Relaxed structures: P-3m1 CaMg2N2(10-11) on Fm-3m CaO(100)

2 cells of CaMg2N2(10-11) on 4 of CaO(100), with [1-210] along [011]; the film is strained by +0.1% and −3.8% in the plane and +1.9% along its normal. The learned potential PET-MAD placed the film on the substrate, for up to three pairs of terminations. DFT then relaxed up to 6 Å on each side of the interface, with the rest of the substrate held and the rest of the film rigid, and the same atoms of each slab alone.

The interface (46 Ca, 28 Mg, 28 N and 32 O atoms), relaxed in r2SCAN+rVV10:
134
Lattice="3.3892 0 0 0 13.5567 0 0 0 50.4" pbc="T T F"
Ca 1.695 1.692 6.819
O 3.389 3.386 6.85
Ca 1.695 5.081 6.819
O 3.389 6.775 6.85
Ca 1.695 8.47 6.819
O 3.389 10.165 6.85
Ca 1.695 11.859 6.819
O 3.389 13.554 6.85
Ca 0.001 -0.001 9.185
O 1.694 1.694 9.195
Ca 0.001 3.388 9.185
O 1.694 5.084 9.195
Ca 0.001 6.777 9.185
O 1.694 8.473 9.195
Ca 0.001 10.166 9.185
O 1.694 11.862 9.195
O 0 0 11.577
Ca 1.695 1.695 11.577
O 0 3.389 11.577
Ca 1.695 5.084 11.577
O 0 6.778 11.577
Ca 1.695 8.473 11.577
O 0 10.167 11.577
Ca 1.695 11.862 11.577
Ca 0 0 13.973
O 1.695 1.695 13.973
Ca 0 3.389 13.973
O 1.695 5.084 13.973
Ca 0 6.778 13.973
O 1.695 8.473 13.973
Ca 0 10.167 13.973
O 1.695 11.862 13.973
O 0 0 16.37
Ca 1.695 1.695 16.37
O 0 3.389 16.37
Ca 1.695 5.084 16.37
O 0 6.778 16.37
Ca 1.695 8.473 16.37
O 0 10.167 16.37
Ca 1.695 11.862 16.37
Ca 0 0 18.766
O 1.695 1.695 18.766
Ca 0 3.389 18.766
O 1.695 5.084 18.766
Ca 0 6.778 18.766
O 1.695 8.473 18.766
Ca 0 10.167 18.766
O 1.695 11.862 18.766
O 0.079 0.01 21.134
Ca 1.772 1.706 21.143
O 3.309 6.789 21.134
Ca 1.617 8.485 21.143
O 0.021 3.38 21.182
Ca 1.643 5.075 21.153
O 3.369 10.159 21.182
Ca 1.746 11.854 21.152
Ca 0.29 0.034 23.477
O 1.466 5.149 23.483
Ca 3.097 6.812 23.476
O 1.92 11.926 23.483
O 1.906 1.685 23.557
Ca 0.109 3.332 23.626
O 1.482 8.464 23.557
Ca 3.283 10.113 23.625
Mg 1.145 5.378 25.462
Mg 2.241 12.156 25.462
N 2.817 6.414 26.034
N 0.569 13.192 26.034
Ca 2.295 1.552 26.068
Ca 1.092 8.33 26.067
N 0.931 3.438 26.324
N 2.455 10.216 26.325
Mg 2.685 4.327 27.121
Mg 0.701 11.105 27.122
Mg 0.732 0.037 28.086
Mg 2.654 6.816 28.086
N 2.449 0.982 28.828
N 0.937 7.76 28.828
Ca 0.876 2.851 29.006
Ca 2.51 9.63 29.006
N 2.602 4.738 29.157
N 0.784 11.517 29.158
Mg 0.913 5.732 29.83
Mg 2.473 12.511 29.83
Mg 2.54 1.362 30.893
Mg 0.845 8.14 30.893
N 0.846 2.339 31.598
N 2.54 9.118 31.598
Ca 2.541 4.229 31.754
Ca 0.846 11.008 31.754
N 0.846 6.12 31.914
N 2.54 12.899 31.914
Mg 0.846 0.319 32.619
Mg 2.54 7.097 32.619
Mg 0.845 2.74 33.669
Mg 2.54 9.518 33.669
N 2.54 3.717 34.374
N 0.846 10.495 34.374
Ca 0.846 5.607 34.53
Ca 2.541 12.385 34.53
N 0.846 0.72 34.69
N 2.54 7.498 34.69
Mg 2.54 1.696 35.395
Mg 0.846 8.475 35.395
Mg 2.54 4.117 36.445
Mg 0.845 10.896 36.445
N 0.846 5.095 37.15
N 2.54 11.873 37.15
Ca 0.846 0.206 37.306
Ca 2.541 6.985 37.306
N 2.54 2.097 37.466
N 0.846 8.876 37.466
Mg 0.846 3.074 38.171
Mg 2.54 9.852 38.171
Mg 0.845 5.484 39.218
Mg 2.539 12.263 39.218
N 2.54 6.468 39.882
N 0.845 13.247 39.882
Ca 2.54 1.591 40.07
Ca 0.846 8.37 40.07
N 0.845 3.468 40.241
N 2.54 10.246 40.241
Mg 2.54 4.417 40.971
Mg 0.845 11.195 40.971
Mg 0.844 0.111 41.916
Mg 2.539 6.889 41.916
N 2.539 1.062 42.626
N 0.845 7.84 42.626
Ca 0.848 2.838 42.974
N 2.539 4.875 43.024
Ca 2.542 9.616 42.974
N 0.845 11.653 43.024
Mg 0.845 5.864 43.602
Mg 2.539 12.642 43.602

The strained slab of P-3m1 CaMg2N2(10-11) alone (14 Ca, 28 Mg and 28 N atoms), relaxed in r2SCAN+rVV10:
70
Lattice="3.3892 0 0 0 13.5567 0 0 0 32" pbc="T T F"
Mg 0.844 5.346 6.943
Mg 2.539 12.125 6.943
N 2.539 6.337 7.511
N 0.844 13.115 7.512
Ca 2.54 1.603 7.566
Ca 0.845 8.381 7.565
N 0.844 3.376 7.905
N 2.539 10.154 7.905
Mg 2.539 4.328 8.613
Mg 0.844 11.107 8.613
Mg 0.845 0.031 9.563
Mg 2.539 6.809 9.563
N 2.54 0.988 10.277
N 0.845 7.767 10.277
Ca 0.845 2.854 10.47
Ca 2.539 9.632 10.47
N 2.539 4.751 10.644
N 0.845 11.53 10.643
Mg 0.845 5.733 11.309
Mg 2.54 12.512 11.309
Mg 2.54 1.368 12.362
Mg 0.845 8.146 12.362
N 0.845 2.345 13.067
N 2.54 9.123 13.067
Ca 2.54 4.235 13.222
Ca 0.846 11.014 13.222
N 0.845 6.126 13.382
N 2.54 12.905 13.382
Mg 0.846 0.324 14.087
Mg 2.54 7.103 14.087
Mg 0.845 2.746 15.138
Mg 2.54 9.524 15.138
N 2.54 3.723 15.843
N 0.845 10.501 15.843
Ca 0.846 5.613 15.998
Ca 2.54 12.391 15.998
N 0.845 0.726 16.158
N 2.54 7.504 16.158
Mg 2.54 1.702 16.863
Mg 0.846 8.48 16.863
Mg 2.54 4.123 17.914
Mg 0.845 10.902 17.914
N 0.845 5.1 18.619
N 2.54 11.879 18.619
Ca 0.846 0.212 18.774
Ca 2.54 6.991 18.774
N 2.54 2.103 18.934
N 0.845 8.882 18.934
Mg 0.846 3.08 19.639
Mg 2.54 9.858 19.639
Mg 0.844 5.49 20.686
Mg 2.539 12.269 20.686
N 2.54 6.474 21.351
N 0.845 13.253 21.351
Ca 2.54 1.597 21.538
Ca 0.845 8.376 21.538
N 0.845 3.474 21.709
N 2.54 10.252 21.709
Mg 2.54 4.423 22.44
Mg 0.845 11.201 22.44
Mg 0.844 0.116 23.384
Mg 2.538 6.895 23.384
N 2.539 1.068 24.094
N 0.844 7.846 24.094
Ca 0.847 2.844 24.442
Ca 2.542 9.622 24.442
N 2.539 4.881 24.493
N 0.845 11.659 24.493
Mg 0.845 5.869 25.07
Mg 2.539 12.648 25.07
